Relaxed structures from a DFT study of EtSH adsorbed on fluorinated anatase TiO2(101), with 5.2 terminal F and 5.2 bridging F per nm²

They can include metastable forms and reference structures, such as a clean host or a free molecule. Learned potentials proposed many of the starting structures, and made any amorphous part.

A slab (C2F24H6O84STi48), relaxed in r2SCAN+rVV10 with the first 42 atoms held:
165
Lattice="11.3252 0 0 0 10.2475 0 0 0 36" pbc="T T F"
F 3.767 3.546 5.002
F 7.538 3.544 5.002
F 11.314 3.545 5
F 1.879 8.669 5.002
F 5.65 8.667 5.001
F 9.429 8.669 5.001
F 3.764 1.224 6.089
F 7.542 1.224 6.09
F 11.317 1.224 6.089
F 1.877 6.347 6.089
F 5.652 6.347 6.089
F 9.429 6.348 6.089
Ti 3.766 3.128 6.697
Ti 7.542 3.128 6.697
Ti 11.317 3.127 6.695
Ti 1.878 8.25 6.697
Ti 5.652 8.25 6.696
Ti 9.428 8.251 6.696
O 1.878 3.411 6.979
O 5.653 3.412 6.982
O 9.428 3.411 6.98
O 3.765 8.535 6.982
O 7.541 8.535 6.98
O 11.316 8.536 6.98
O 3.765 4.921 7.495
O 7.541 4.921 7.494
O 11.316 4.92 7.494
O 1.878 10.044 7.495
O 5.653 10.044 7.493
O 9.428 10.045 7.494
Ti 3.766 0.142 7.724
Ti 7.541 0.141 7.724
Ti 11.317 0.142 7.724
Ti 1.879 5.265 7.725
Ti 5.654 5.265 7.725
Ti 9.43 5.266 7.725
O 3.767 1.957 8.402
O 7.542 1.957 8.403
O 11.316 1.958 8.403
O 1.879 7.081 8.402
O 5.655 7.081 8.403
O 9.43 7.081 8.403
O 1.878 4.925 9.569
O 5.653 4.925 9.569
O 9.429 4.925 9.569
O 3.766 10.049 9.569
O 7.541 10.048 9.569
O 11.316 10.049 9.569
Ti 3.766 1.677 10.265
Ti 7.542 1.677 10.265
Ti 11.316 1.677 10.265
Ti 1.879 6.801 10.265
Ti 5.654 6.801 10.265
Ti 9.429 6.8 10.265
O 1.879 2.021 10.466
O 5.654 2.021 10.467
O 9.429 2.021 10.467
O 3.766 7.145 10.466
O 7.542 7.145 10.467
O 11.317 7.145 10.467
O 3.766 3.508 11.028
O 7.541 3.508 11.029
O 11.316 3.508 11.029
O 1.879 8.632 11.029
O 5.654 8.632 11.03
O 9.429 8.632 11.03
Ti 1.878 3.856 11.22
Ti 5.654 3.855 11.218
Ti 9.429 3.856 11.22
Ti 3.766 8.98 11.219
Ti 7.542 8.98 11.22
Ti 11.316 8.98 11.22
O 3.766 0.59 11.908
O 7.542 0.589 11.908
O 11.317 0.589 11.908
O 1.879 5.713 11.907
O 5.654 5.713 11.907
O 9.43 5.713 11.908
O 1.879 3.556 13.098
O 5.654 3.555 13.097
O 9.428 3.556 13.098
O 3.766 8.679 13.098
O 7.542 8.679 13.098
O 11.317 8.68 13.098
Ti 3.766 0.287 13.775
Ti 7.542 0.287 13.775
Ti 11.316 0.287 13.775
Ti 1.879 5.412 13.774
Ti 5.654 5.413 13.773
Ti 9.43 5.411 13.774
O 1.879 0.637 13.977
O 5.654 0.638 13.975
O 9.429 0.637 13.976
O 3.767 5.762 13.974
O 7.542 5.761 13.976
O 11.317 5.761 13.975
O 3.766 2.122 14.544
O 7.542 2.122 14.544
O 11.316 2.122 14.543
O 1.879 7.246 14.544
O 5.654 7.245 14.544
O 9.429 7.246 14.544
Ti 1.878 2.462 14.745
Ti 5.654 2.462 14.74
Ti 9.429 2.462 14.746
Ti 3.767 7.586 14.744
Ti 7.542 7.585 14.745
Ti 11.317 7.585 14.747
O 5.654 4.349 15.43
O 9.431 4.349 15.433
O 1.88 4.35 15.431
O 3.767 9.472 15.432
O 7.541 9.472 15.433
O 11.316 9.472 15.434
O 1.875 2.195 16.613
O 5.655 2.193 16.613
O 9.43 2.193 16.614
O 3.767 7.316 16.614
O 7.543 7.316 16.614
O 11.316 7.316 16.614
Ti 1.878 4.035 17.259
Ti 5.656 4.041 17.258
Ti 9.431 4.033 17.261
Ti 3.764 9.158 17.261
Ti 7.544 9.156 17.261
Ti 11.315 9.155 17.262
O 3.767 4.37 17.513
O 7.543 4.371 17.51
O 11.317 4.367 17.515
O 1.878 9.49 17.514
O 5.654 9.492 17.513
O 9.429 9.491 17.516
O 3.766 0.759 18.025
O 7.541 0.756 18.033
O 11.316 0.755 18.038
O 1.88 5.882 18.034
O 5.654 5.881 18.034
O 9.431 5.88 18.039
Ti 1.878 1.037 18.319
Ti 5.656 1.04 18.3
Ti 9.431 1.038 18.326
Ti 3.765 6.164 18.316
Ti 7.545 6.162 18.322
Ti 11.317 6.161 18.328
F 1.888 2.943 18.913
F 5.656 2.948 18.905
F 9.426 2.941 18.913
F 3.769 8.066 18.913
F 7.539 8.065 18.913
F 11.316 8.062 18.914
F 1.891 0.622 20.017
F 5.639 0.646 20.017
F 9.42 0.619 20.023
F 0.001 5.735 20.024
F 3.767 5.74 20.02
F 7.536 5.741 20.022
H 3.822 2.916 20.797
H 5.686 4.471 21.401
H 6.202 2.798 21.649
C 4.071 3.122 21.84
C 5.513 3.571 21.994
H 4.508 0.813 22.194
H 3.376 3.887 22.19
S 3.663 1.65 22.821
H 5.742 3.792 23.036

A slab (C2F24H6O84STi48), relaxed in r2SCAN+rVV10 with the first 42 atoms held:
165
Lattice="11.3252 0 0 0 10.2475 0 0 0 36" pbc="T T F"
F 3.767 3.546 5.002
F 7.538 3.544 5.002
F 11.314 3.545 5
F 1.879 8.669 5.002
F 5.65 8.667 5.001
F 9.429 8.669 5.001
F 3.764 1.224 6.089
F 7.542 1.224 6.09
F 11.317 1.224 6.089
F 1.877 6.347 6.089
F 5.652 6.347 6.089
F 9.429 6.348 6.089
Ti 3.766 3.128 6.697
Ti 7.542 3.128 6.697
Ti 11.317 3.127 6.695
Ti 1.878 8.25 6.697
Ti 5.652 8.25 6.696
Ti 9.428 8.251 6.696
O 1.878 3.411 6.979
O 5.653 3.412 6.982
O 9.428 3.411 6.98
O 3.765 8.535 6.982
O 7.541 8.535 6.98
O 11.316 8.536 6.98
O 3.765 4.921 7.495
O 7.541 4.921 7.494
O 11.316 4.92 7.494
O 1.878 10.044 7.495
O 5.653 10.044 7.493
O 9.428 10.045 7.494
Ti 3.766 0.142 7.724
Ti 7.541 0.141 7.724
Ti 11.317 0.142 7.724
Ti 1.879 5.265 7.725
Ti 5.654 5.265 7.725
Ti 9.43 5.266 7.725
O 3.767 1.957 8.402
O 7.542 1.957 8.403
O 11.316 1.958 8.403
O 1.879 7.081 8.402
O 5.655 7.081 8.403
O 9.43 7.081 8.403
O 1.875 4.925 9.569
O 5.65 4.926 9.567
O 9.427 4.925 9.566
O 3.768 10.048 9.568
O 7.542 10.048 9.568
O 11.318 10.049 9.568
Ti 3.764 1.675 10.265
Ti 7.539 1.675 10.264
Ti 11.314 1.676 10.264
Ti 1.881 6.801 10.265
Ti 5.657 6.799 10.261
Ti 9.43 6.802 10.265
O 1.876 2.019 10.469
O 5.65 2.018 10.469
O 9.427 2.018 10.469
O 3.769 7.144 10.466
O 7.543 7.145 10.468
O 11.319 7.144 10.469
O 3.762 3.507 11.026
O 7.539 3.509 11.02
O 11.314 3.509 11.024
O 1.881 8.632 11.025
O 5.655 8.633 11.029
O 9.431 8.633 11.026
Ti 5.651 3.848 11.229
Ti 1.876 3.855 11.222
Ti 9.425 3.855 11.218
Ti 3.77 8.978 11.222
Ti 7.542 8.981 11.226
Ti 11.319 8.979 11.221
O 3.759 0.586 11.908
O 7.534 0.592 11.908
O 11.313 0.589 11.908
O 1.89 5.714 11.909
O 5.66 5.715 11.904
O 9.436 5.713 11.904
O 1.867 3.558 13.099
O 5.649 3.557 13.093
O 9.417 3.555 13.09
O -0.001 8.679 13.096
O 3.768 8.677 13.1
O 7.55 8.684 13.097
Ti 3.759 0.282 13.775
Ti 7.533 0.291 13.778
Ti 11.309 0.287 13.775
Ti 1.888 5.414 13.775
Ti 5.664 5.412 13.761
Ti 9.434 5.419 13.772
O 1.871 0.629 13.983
O 5.645 0.631 13.979
O 9.422 0.642 13.972
O 0.003 5.766 13.971
O 3.775 5.762 13.979
O 7.548 5.76 13.978
O 3.754 2.123 14.515
O 11.315 2.121 14.542
O 5.66 7.249 14.535
O 9.435 7.246 14.543
O 7.532 2.122 14.556
O 1.888 7.246 14.55
Ti 1.874 2.458 14.745
Ti 9.422 2.466 14.737
Ti 0.001 7.585 14.748
Ti 5.637 2.441 14.776
Ti 3.779 7.585 14.754
Ti 7.547 7.59 14.758
O 1.908 4.344 15.437
O 5.667 4.348 15.422
O 9.472 4.353 15.413
O 3.758 9.473 15.441
O 7.522 9.478 15.43
O 11.294 9.471 15.429
O 1.898 2.182 16.617
O 5.572 2.192 16.618
O 9.428 2.21 16.604
O 0.005 7.319 16.613
O 3.792 7.313 16.622
O 7.537 7.329 16.609
Ti 5.692 4.009 17.223
Ti 9.451 4.051 17.247
Ti 1.907 4.033 17.264
Ti 3.779 9.158 17.272
Ti 7.484 9.207 17.272
Ti 11.282 9.17 17.262
O 7.575 4.429 17.42
O 0.017 4.37 17.511
O 1.864 9.508 17.504
O 5.621 9.509 17.533
O 9.401 9.505 17.514
O 3.807 4.324 17.564
O 7.509 0.789 17.995
O 11.285 0.771 18.004
O 1.916 5.87 18.019
O 5.67 5.876 18.038
O 9.46 5.892 18.041
O 3.762 0.731 18.142
Ti 1.808 1.021 18.303
Ti 9.35 1.053 18.298
Ti 3.81 6.148 18.325
Ti 0.022 6.165 18.311
Ti 7.564 6.181 18.29
Ti 5.568 1.034 18.599
F 1.876 2.94 18.918
F 6.026 2.924 18.874
F 9.392 2.971 18.894
F 3.743 8.042 18.925
F 7.539 8.073 18.9
F 11.313 8.075 18.905
F 6.055 0.072 20
F 1.757 0.62 20.013
F 9.381 0.665 20.009
F 3.797 5.685 20.031
F 7.544 5.712 19.988
F 0.048 5.755 20.015
H 3.748 3.157 20.492
S 4.285 1.982 20.878
H 6.323 3.243 21.111
C 5.693 2.684 21.801
H 6.246 1.809 22.145
H 4.668 4.417 22.586
C 5.223 3.553 22.953
H 6.092 3.92 23.502
H 4.587 2.997 23.641
